Relaxed surfaces of TiCrNbO6 (P-421m)

Miller indices refer to the conventional cell with roughly a = 4.6 Å, c = 9.0 Å. A slab's termination, or an adsorbate's site, needn't be the most stable one. Unless it was free, the lattice is the bulk crystal's, which may come from another functional.

A (110) slab (8 Cr, 8 Nb, 48 O and 8 Ti atoms, net moment 24 μB), relaxed in r2SCAN+U:
72
Lattice="6.5565 0 0 0 8.9954 0 0 0 27.2198" pbc="T T F"
O 1.639 0.767 7.328
O 1.639 3.788 7.287
O 1.639 6.764 7.355
Ti 1.639 8.194 8.328
Nb 1.639 2.353 8.376
O 3.691 2.212 8.544
O 6.143 2.212 8.544
O 3.691 8.25 8.505
O 6.144 8.25 8.505
Cr 1.639 5.262 8.573
O 3.659 5.286 8.557
O 6.175 5.286 8.557
Cr 4.917 3.735 8.791
Ti 4.917 0.777 8.896
Nb 4.917 6.711 8.88
O 1.639 0.716 9.917
O 1.639 3.691 9.883
O 1.639 6.788 9.896
O 4.917 0.713 10.68
O 4.917 3.712 10.681
O 4.917 6.754 10.72
Ti 1.639 0.758 11.681
Cr 1.639 3.729 11.828
Nb 1.639 6.673 11.789
O 0.348 2.211 11.935
O 2.931 2.211 11.935
O 0.334 5.267 11.921
O 2.944 5.267 11.921
Cr 4.917 5.242 12.009
O 0.342 8.25 11.954
O 2.936 8.25 11.954
Nb 4.917 2.346 12.098
Ti 4.917 8.237 12.188
O 4.917 0.749 13.256
O 4.917 3.753 13.329
O 4.917 6.758 13.27
O 1.639 3.753 13.891
O 1.639 6.758 13.95
O 1.639 0.749 13.963
Ti 1.639 8.237 15.032
Nb 1.639 2.346 15.121
Cr 1.639 5.242 15.211
O 3.626 2.211 15.285
O 6.209 2.211 15.285
O 3.612 5.267 15.299
O 6.223 5.267 15.299
O 3.62 8.25 15.265
O 6.214 8.25 15.265
Cr 4.917 3.729 15.392
Nb 4.917 6.673 15.431
Ti 4.917 0.758 15.539
O 1.639 0.713 16.54
O 1.639 3.712 16.539
O 1.639 6.754 16.5
O 4.917 0.716 17.303
O 4.917 3.691 17.337
O 4.917 6.788 17.324
Ti 1.639 0.777 18.323
Nb 1.639 6.711 18.339
Cr 1.639 3.735 18.429
Cr 4.917 5.262 18.647
O 0.413 2.212 18.676
O 2.865 2.212 18.676
O 0.381 5.286 18.663
O 2.897 5.286 18.663
O 0.413 8.25 18.715
O 2.865 8.25 18.715
Nb 4.917 2.353 18.844
Ti 4.917 8.194 18.891
O 4.917 0.767 19.891
O 4.917 3.788 19.932
O 4.917 6.764 19.865

A (100) slab (6 Cr, 6 Nb, 36 O and 6 Ti atoms, net moment 18 μB), relaxed in r2SCAN+U:
54
Lattice="4.6361 0 0 0 8.9954 0 0 0 28.2123" pbc="T T F"
O 3.037 5.238 7.335
O 2.907 8.236 7.311
O 3.027 2.213 7.395
Ti 2.514 0.804 8.308
Nb 2.508 6.68 8.325
Cr 2.329 3.729 8.362
O 1.315 2.191 9.143
O 1.286 5.29 9.106
O 1.272 8.235 9.153
O 3.714 0.725 9.73
O 3.669 3.725 9.721
O 3.723 6.754 9.741
Nb 0.05 2.342 10.619
Cr 0.037 5.256 10.591
Ti 0.171 8.262 10.607
O 0.938 0.746 11.509
O 0.975 3.734 11.51
O 0.946 6.766 11.497
O 3.291 5.251 12.038
O 3.252 2.213 12.057
O 3.239 8.261 12.051
Nb 2.398 6.662 12.932
Ti 2.431 0.75 12.968
Cr 2.348 3.734 12.96
O 1.43 2.213 13.836
O 1.412 5.281 13.85
O 1.416 8.265 13.847
O 3.734 0.731 14.365
O 3.73 3.714 14.363
O 3.748 6.782 14.376
Ti 0.113 8.245 15.244
Nb 0.08 2.334 15.28
Cr 0.03 5.261 15.252
O 0.921 0.734 16.162
O 0.973 3.745 16.174
O 0.934 6.782 16.156
O 3.264 2.23 16.715
O 3.293 5.261 16.702
O 3.256 8.25 16.703
Ti 2.489 0.734 17.606
Cr 2.355 3.739 17.621
Nb 2.369 6.653 17.594
O 1.405 2.242 18.471
O 1.351 5.27 18.492
O 1.396 8.27 18.483
O 3.59 0.76 19.059
O 3.605 3.705 19.106
O 3.633 6.804 19.069
Nb 0.19 2.315 19.887
Cr 0.011 5.266 19.851
Ti 0.196 8.191 19.904
O 0.709 6.782 20.817
O 0.589 0.76 20.902
O 0.719 3.757 20.877
